Relaxed structures from a DFT study of Al(N(CH3)2)3Cl adsorbed on Al/Ir-terminated IrAl(110)

They can include metastable forms and reference structures, such as a clean host or a free molecule. Learned potentials proposed many of the starting structures, and made any amorphous part.

A slab (Al57C6ClH18Ir56N3), relaxed in rev-vdW-DF2 with the first 56 atoms held:
141
Lattice="14.7277 0 0 -4.9092 12.1497 0 0 0 25" pbc="T T F"
Al 3.682 0 6
Al 11.046 0 6
Ir 1.227 0.868 6
Ir 8.591 0.868 6
Al 6.137 1.736 6
Al 13.5 1.736 6
Ir 3.682 2.603 6
Ir 11.046 2.603 6
Al 1.227 3.471 6
Al 8.591 3.471 6
Ir -1.227 4.339 6
Ir 6.137 4.339 6
Al 3.682 5.207 6
Al 11.046 5.207 6
Ir 1.227 6.075 6
Ir 8.591 6.075 6
Al -1.227 6.943 6
Al 6.137 6.943 6
Ir 3.682 7.811 6
Ir 11.046 7.811 6
Al 1.227 8.678 6
Al 8.591 8.678 6
Ir -1.227 9.546 6
Ir 6.137 9.546 6
Al -3.682 10.414 6
Al 3.682 10.414 6
Ir 1.227 11.282 6
Ir 8.591 11.282 6
Al 0 0 8.126
Al 7.364 0 8.126
Ir 4.909 0.868 8.126
Ir 12.273 0.868 8.126
Al 2.455 1.736 8.126
Al 9.819 1.736 8.126
Ir 0 2.603 8.126
Ir 7.364 2.603 8.126
Al 4.909 3.471 8.126
Al 12.273 3.471 8.126
Ir 2.455 4.339 8.126
Ir 9.819 4.339 8.126
Al 0 5.207 8.126
Al 7.364 5.207 8.126
Ir -2.455 6.075 8.126
Ir 4.909 6.075 8.126
Al 2.455 6.943 8.126
Al 9.819 6.943 8.126
Ir 0 7.811 8.126
Ir 7.364 7.811 8.126
Al -2.455 8.678 8.126
Al 4.909 8.678 8.126
Ir 2.455 9.546 8.126
Ir 9.819 9.546 8.126
Al 0 10.414 8.126
Al 7.364 10.414 8.126
Ir -2.455 11.282 8.126
Ir 4.909 11.282 8.126
Ir 8.617 0.831 10.242
Ir 1.225 0.868 10.191
Ir 3.684 2.604 10.188
Ir 11.047 2.601 10.204
Ir -1.22 4.347 10.193
Ir 6.136 4.338 10.188
Ir 1.231 6.076 10.194
Ir 8.589 6.072 10.188
Ir 3.68 7.815 10.188
Ir 11.043 7.814 10.194
Ir -1.234 9.543 10.193
Ir 6.117 9.572 10.205
Ir 1.231 11.279 10.204
Ir 8.584 11.287 10.186
Al 11.018 0.011 10.329
Al 6.149 1.717 10.264
Al 13.504 1.745 10.252
Al 1.233 3.471 10.264
Al 8.604 3.453 10.263
Al 3.68 5.206 10.263
Al 11.054 5.211 10.252
Al -1.228 6.944 10.262
Al 6.137 6.938 10.257
Al 1.219 8.677 10.252
Al 8.593 8.675 10.26
Al -3.686 10.417 10.261
Al 3.682 10.443 10.329
Al -1.233 12.144 10.251
Ir 4.88 0.856 12.249
Ir 7.379 2.58 12.248
Ir 9.838 4.363 12.248
Ir 12.305 0.903 12.268
Ir 0.006 2.614 12.267
Ir 2.453 4.332 12.271
Ir -2.455 6.091 12.269
Ir 4.906 6.065 12.267
Ir -0.006 7.804 12.267
Ir 7.357 7.818 12.258
Ir 2.416 9.525 12.268
Ir 9.825 9.552 12.267
Ir -2.463 11.284 12.266
Al 4.894 8.655 12.379
Al 7.39 10.421 12.377
Al 0.018 0.014 12.499
Al 2.446 1.734 12.508
Al 4.913 3.46 12.459
Al 12.287 3.503 12.465
Al -0.003 5.208 12.514
Al 7.367 5.202 12.452
Al 2.44 6.922 12.494
Al 9.816 6.953 12.498
Al -2.451 8.685 12.516
Al -0.029 10.409 12.462
Ir 4.89 11.31 12.492
Al 7.285 0.003 12.886
Al 9.841 1.812 12.887
N 5.218 10.866 14.742
H 7.146 11.801 14.842
N 9.855 1.895 14.941
H 5.42 8.751 14.903
H 3.734 9.322 14.866
H 2.052 10.006 14.935
H 7.169 10.022 14.902
N 2.292 12.14 14.94
H 11.959 1.458 14.984
H 6.599 2.045 15.017
H 8.089 3.106 14.972
C 4.734 9.554 15.24
C 6.619 10.926 15.232
H 5.303 0.882 15.287
H 9.59 3.978 15.272
Al 9.075 0.18 15.391
H 11.533 3.124 15.378
H 0.604 10.919 15.362
C 6.365 1.092 15.501
C 11.221 2.074 15.512
C 9.057 3.035 15.48
C 1.7 10.886 15.488
H 4.73 9.542 16.346
H 6.638 10.938 16.337
H 6.506 1.174 16.592
H 11.236 1.841 16.59
H 8.911 2.932 16.569
H 1.923 10.774 16.562
Cl 9.155 0.066 17.557

A slab (Al57C6ClH18Ir56N3), relaxed in rev-vdW-DF2 with the first 56 atoms held:
141
Lattice="14.7277 0 0 -4.9092 12.1497 0 0 0 25" pbc="T T F"
Al 3.682 0 6
Al 11.046 0 6
Ir 1.227 0.868 6
Ir 8.591 0.868 6
Al 6.137 1.736 6
Al 13.5 1.736 6
Ir 3.682 2.603 6
Ir 11.046 2.603 6
Al 1.227 3.471 6
Al 8.591 3.471 6
Ir -1.227 4.339 6
Ir 6.137 4.339 6
Al 3.682 5.207 6
Al 11.046 5.207 6
Ir 1.227 6.075 6
Ir 8.591 6.075 6
Al -1.227 6.943 6
Al 6.137 6.943 6
Ir 3.682 7.811 6
Ir 11.046 7.811 6
Al 1.227 8.678 6
Al 8.591 8.678 6
Ir -1.227 9.546 6
Ir 6.137 9.546 6
Al -3.682 10.414 6
Al 3.682 10.414 6
Ir 1.227 11.282 6
Ir 8.591 11.282 6
Al 0 0 8.126
Al 7.364 0 8.126
Ir 4.909 0.868 8.126
Ir 12.273 0.868 8.126
Al 2.455 1.736 8.126
Al 9.819 1.736 8.126
Ir 0 2.603 8.126
Ir 7.364 2.603 8.126
Al 4.909 3.471 8.126
Al 12.273 3.471 8.126
Ir 2.455 4.339 8.126
Ir 9.819 4.339 8.126
Al 0 5.207 8.126
Al 7.364 5.207 8.126
Ir -2.455 6.075 8.126
Ir 4.909 6.075 8.126
Al 2.455 6.943 8.126
Al 9.819 6.943 8.126
Ir 0 7.811 8.126
Ir 7.364 7.811 8.126
Al -2.455 8.678 8.126
Al 4.909 8.678 8.126
Ir 2.455 9.546 8.126
Ir 9.819 9.546 8.126
Al 0 10.414 8.126
Al 7.364 10.414 8.126
Ir -2.455 11.282 8.126
Ir 4.909 11.282 8.126
Ir 1.246 0.825 10.234
Ir 8.59 0.864 10.19
Ir 3.689 2.603 10.193
Ir 11.039 2.61 10.184
Al 1.236 3.473 10.246
Ir -1.231 4.341 10.183
Ir 6.136 4.342 10.191
Ir 1.23 6.074 10.19
Ir 8.587 6.08 10.187
Ir 3.68 7.816 10.192
Ir 11.023 7.845 10.208
Ir 6.139 9.539 10.194
Ir -1.253 9.581 10.207
Ir 8.627 11.249 10.237
Ir 1.222 11.287 10.188
Al 6.133 12.142 10.244
Al 3.67 0.002 10.313
Al 6.146 1.741 10.253
Al 13.509 1.722 10.262
Al 8.588 3.469 10.266
Al 3.683 5.211 10.267
Al 11.042 5.206 10.257
Al -1.224 6.94 10.254
Al 6.127 6.938 10.255
Al 1.229 8.68 10.256
Al 8.596 8.689 10.313
Al 3.68 10.415 10.265
Al -3.694 10.431 10.398
Ir 12.23 0.879 12.234
Ir 0.005 2.641 12.235
Ir 4.958 0.903 12.269
Ir 7.358 2.603 12.272
Ir 9.809 4.333 12.27
Ir 2.453 4.353 12.269
Ir 4.904 6.082 12.272
Ir 12.266 6.076 12.251
Ir 0.006 7.82 12.253
Ir 7.32 7.775 12.27
Ir 2.456 9.547 12.268
Ir 4.906 11.287 12.266
Al 2.464 1.769 12.407
Al 9.79 6.907 12.399
Al -2.438 8.664 12.351
Al 0.039 10.433 12.402
Al 7.336 10.415 12.41
Al 7.388 0.003 12.515
Al 9.794 1.738 12.507
Al 4.912 3.502 12.518
Al 12.266 3.478 12.466
Al -0.001 5.229 12.492
Al 7.345 5.179 12.516
Al 2.457 6.947 12.513
Al 4.888 8.684 12.513
Ir 9.782 9.548 12.513
Ir -2.444 11.322 12.512
Al 14.643 0.105 12.845
H -3.001 8.011 14.785
H -1.474 9.08 14.791
N 9.915 9.19 14.759
N -2.162 11.13 14.758
N 14.535 0.228 14.898
H 1.19 1.876 14.944
H 4.383 0.325 14.99
H 10.238 7.084 14.971
H 8.212 7.943 15.036
H -0.213 10.293 15.012
H 7.702 11.422 14.98
H 2.803 1.109 15.082
H 7.838 9.666 15.087
H 12.589 1.011 15.235
C 10.729 8.04 15.234
H -0.472 2.287 15.33
C -1.266 10.051 15.251
Al -3.995 10.855 15.286
C 3.349 0.207 15.358
C 8.583 8.924 15.377
C 13.159 0.092 15.451
C 0.301 1.514 15.467
H 10.828 8.079 16.334
H -1.35 9.963 16.348
H 3.362 0.116 16.459
H 0.516 1.41 16.544
H 8.678 8.914 16.477
H 8.282 12.084 16.543
Cl -3.92 10.751 17.46

A slab (Al57C6ClH18Ir56N3), relaxed in rev-vdW-DF2 with the first 56 atoms held:
141
Lattice="14.7277 0 0 -4.9092 12.1497 0 0 0 25" pbc="T T F"
Al 3.682 0 6
Al 11.046 0 6
Ir 1.227 0.868 6
Ir 8.591 0.868 6
Al 6.137 1.736 6
Al 13.5 1.736 6
Ir 3.682 2.603 6
Ir 11.046 2.603 6
Al 1.227 3.471 6
Al 8.591 3.471 6
Ir -1.227 4.339 6
Ir 6.137 4.339 6
Al 3.682 5.207 6
Al 11.046 5.207 6
Ir 1.227 6.075 6
Ir 8.591 6.075 6
Al -1.227 6.943 6
Al 6.137 6.943 6
Ir 3.682 7.811 6
Ir 11.046 7.811 6
Al 1.227 8.678 6
Al 8.591 8.678 6
Ir -1.227 9.546 6
Ir 6.137 9.546 6
Al -3.682 10.414 6
Al 3.682 10.414 6
Ir 1.227 11.282 6
Ir 8.591 11.282 6
Al 0 0 8.126
Al 7.364 0 8.126
Ir 4.909 0.868 8.126
Ir 12.273 0.868 8.126
Al 2.455 1.736 8.126
Al 9.819 1.736 8.126
Ir 0 2.603 8.126
Ir 7.364 2.603 8.126
Al 4.909 3.471 8.126
Al 12.273 3.471 8.126
Ir 2.455 4.339 8.126
Ir 9.819 4.339 8.126
Al 0 5.207 8.126
Al 7.364 5.207 8.126
Ir -2.455 6.075 8.126
Ir 4.909 6.075 8.126
Al 2.455 6.943 8.126
Al 9.819 6.943 8.126
Ir 0 7.811 8.126
Ir 7.364 7.811 8.126
Al -2.455 8.678 8.126
Al 4.909 8.678 8.126
Ir 2.455 9.546 8.126
Ir 9.819 9.546 8.126
Al 0 10.414 8.126
Al 7.364 10.414 8.126
Ir -2.455 11.282 8.126
Ir 4.909 11.282 8.126
Ir 8.606 0.847 10.216
Ir 1.226 0.868 10.192
Ir 3.686 2.602 10.191
Ir 11.05 2.605 10.201
Ir -1.22 4.347 10.194
Ir 6.136 4.339 10.19
Ir 1.231 6.076 10.194
Ir 8.59 6.07 10.194
Ir 3.681 7.812 10.19
Ir 11.041 7.813 10.196
Ir -1.236 9.542 10.194
Ir 6.122 9.565 10.207
Ir 1.225 11.278 10.2
Ir 8.587 11.285 10.188
Al 11.03 0.017 10.292
Al 6.151 1.719 10.27
Al 13.506 1.745 10.256
Al 1.233 3.471 10.264
Al 8.601 3.452 10.269
Al 3.681 5.205 10.266
Al 11.05 5.21 10.258
Al -1.228 6.944 10.264
Al 6.138 6.94 10.262
Al 1.218 8.676 10.254
Al 8.59 8.674 10.264
Al -3.686 10.416 10.264
Al 3.672 10.434 10.292
Al -1.23 12.146 10.257
Ir 4.9 0.855 12.26
Ir 12.294 0.892 12.259
Ir 0.009 2.614 12.27
Ir 7.38 2.579 12.264
Ir 2.453 4.332 12.272
Ir 9.833 4.344 12.259
Ir -2.454 6.089 12.269
Ir 4.909 6.065 12.271
Ir -0.008 7.805 12.27
Ir 7.352 7.825 12.265
Ir 2.427 9.532 12.257
Ir 9.823 9.547 12.271
Ir -2.463 11.285 12.268
Al 4.891 8.656 12.41
Al 7.39 10.425 12.41
Ir 4.856 11.357 12.351
Al 0.011 0.014 12.5
Al 2.456 1.734 12.505
Al 4.917 3.461 12.466
Al 12.283 3.493 12.462
Al -0.001 5.208 12.516
Al 7.366 5.2 12.461
Al 2.44 6.928 12.497
Al 9.812 6.944 12.495
Al -2.452 8.684 12.514
Al -0.02 10.412 12.459
Al 7.317 0.022 12.931
Al 9.81 1.786 12.931
Cl 5.315 10.723 14.838
H 11.855 0.954 15
N 9.893 1.817 14.984
H 2.542 9.949 14.971
N 2.353 12.085 14.983
H 5.271 0.689 15.135
H 9.81 3.945 15.118
H 6.53 1.93 15.244
H 11.814 2.72 15.238
H 8.232 3.147 15.221
H 0.883 10.552 15.224
C 6.277 0.903 15.541
C 11.299 1.775 15.48
C 9.284 3.063 15.527
C 1.945 10.734 15.464
Al 9.029 0.244 15.692
H 6.236 0.826 16.641
H 11.318 1.637 16.576
H 9.361 3.088 16.628
H 2.073 10.658 16.559
N 9.11 0.125 17.491
H 5.425 10.546 17.541
H 7.902 1.829 17.872
C 4.928 11.251 18.222
C 8.462 1.047 18.406
H 4.254 10.663 18.879
H 5.709 11.693 18.875
H 7.745 0.527 19.075
H 9.196 1.559 19.064

A slab (Al57C6ClH18Ir56N3), relaxed in rev-vdW-DF2 with the first 56 atoms held:
141
Lattice="14.7277 0 0 -4.9092 12.1497 0 0 0 25" pbc="T T F"
Al 3.682 0 6
Al 11.046 0 6
Ir 1.227 0.868 6
Ir 8.591 0.868 6
Al 6.137 1.736 6
Al 13.5 1.736 6
Ir 3.682 2.603 6
Ir 11.046 2.603 6
Al 1.227 3.471 6
Al 8.591 3.471 6
Ir -1.227 4.339 6
Ir 6.137 4.339 6
Al 3.682 5.207 6
Al 11.046 5.207 6
Ir 1.227 6.075 6
Ir 8.591 6.075 6
Al -1.227 6.943 6
Al 6.137 6.943 6
Ir 3.682 7.811 6
Ir 11.046 7.811 6
Al 1.227 8.678 6
Al 8.591 8.678 6
Ir -1.227 9.546 6
Ir 6.137 9.546 6
Al -3.682 10.414 6
Al 3.682 10.414 6
Ir 1.227 11.282 6
Ir 8.591 11.282 6
Al 0 0 8.126
Al 7.364 0 8.126
Ir 4.909 0.868 8.126
Ir 12.273 0.868 8.126
Al 2.455 1.736 8.126
Al 9.819 1.736 8.126
Ir 0 2.603 8.126
Ir 7.364 2.603 8.126
Al 4.909 3.471 8.126
Al 12.273 3.471 8.126
Ir 2.455 4.339 8.126
Ir 9.819 4.339 8.126
Al 0 5.207 8.126
Al 7.364 5.207 8.126
Ir -2.455 6.075 8.126
Ir 4.909 6.075 8.126
Al 2.455 6.943 8.126
Al 9.819 6.943 8.126
Ir 0 7.811 8.126
Ir 7.364 7.811 8.126
Al -2.455 8.678 8.126
Al 4.909 8.678 8.126
Ir 2.455 9.546 8.126
Ir 9.819 9.546 8.126
Al 0 10.414 8.126
Al 7.364 10.414 8.126
Ir -2.455 11.282 8.126
Ir 4.909 11.282 8.126
Al 3.683 0.005 10.25
Ir 1.206 0.889 10.219
Ir 8.596 0.862 10.187
Ir 3.685 2.609 10.193
Ir 11.069 2.573 10.208
Ir -1.211 4.314 10.207
Ir 6.139 4.335 10.193
Ir 1.23 6.072 10.189
Ir 8.589 6.078 10.191
Ir 3.681 7.806 10.192
Ir 11.05 7.81 10.19
Ir -1.223 9.54 10.186
Ir 6.13 9.545 10.195
Ir 1.228 11.285 10.19
Ir 8.571 11.318 10.225
Al 6.139 1.735 10.263
Al 1.23 3.466 10.286
Al 8.588 3.471 10.256
Al 3.691 5.211 10.257
Al 11.045 5.213 10.259
Al -1.225 6.942 10.262
Al 6.135 6.939 10.268
Al 1.229 8.679 10.266
Al 8.586 8.679 10.253
Al -3.692 10.428 10.267
Al 3.672 10.406 10.254
Al 6.148 12.147 10.313
Al 13.503 1.712 10.355
Ir 9.815 9.532 12.248
Ir -2.426 11.274 12.246
Ir 4.918 0.862 12.266
Ir 7.361 2.602 12.268
Ir 9.809 4.335 12.252
Ir 2.488 4.366 12.262
Ir -2.442 6.066 12.264
Ir 4.912 6.066 12.275
Ir 0.008 7.818 12.272
Ir 7.365 7.799 12.271
Ir 2.457 9.542 12.272
Ir 4.859 11.244 12.268
Al 2.496 1.729 12.431
Al 9.783 1.719 12.394
Ir 0.048 2.553 12.378
Al 12.258 3.491 12.375
Al 0.023 5.241 12.425
Al 7.364 10.386 12.416
Ir 12.266 0.834 12.488
Al 4.924 3.466 12.517
Al 7.36 5.203 12.511
Al 9.823 6.932 12.49
Al 2.47 6.961 12.52
Al 4.904 8.647 12.515
Al -2.448 8.672 12.468
Al 0.016 10.413 12.504
Al 2.432 12.144 12.513
Al -4.839 12.076 12.911
N 11.986 1.004 14.756
H 10.17 2.158 14.871
Cl -0.154 3.086 14.88
H 11.663 3.127 14.913
H 5.36 11.875 14.85
N -4.713 12.002 14.972
H 1.834 1.231 15.148
H 10.49 9.926 15.066
H 6.904 11.042 15.101
H -2.605 11.661 15.063
C 11.212 2.179 15.241
H 8.759 10.271 15.195
C 6.36 11.972 15.31
C 1.556 0.216 15.466
C 9.753 10.631 15.488
Al 13.702 1.173 15.604
H 11.177 2.174 16.347
H 6.235 12.082 16.403
H 1.579 0.18 16.57
H 9.843 10.61 16.587
N 13.587 1.299 17.404
H -0.678 3.364 17.509
H 8.127 11.424 17.729
C -0.973 2.529 18.159
C 13.205 0.209 18.283
H 12.818 2.822 18.679
H 12.269 0.436 18.837
H -0.193 2.422 18.94
H 13.983 0.005 19.048
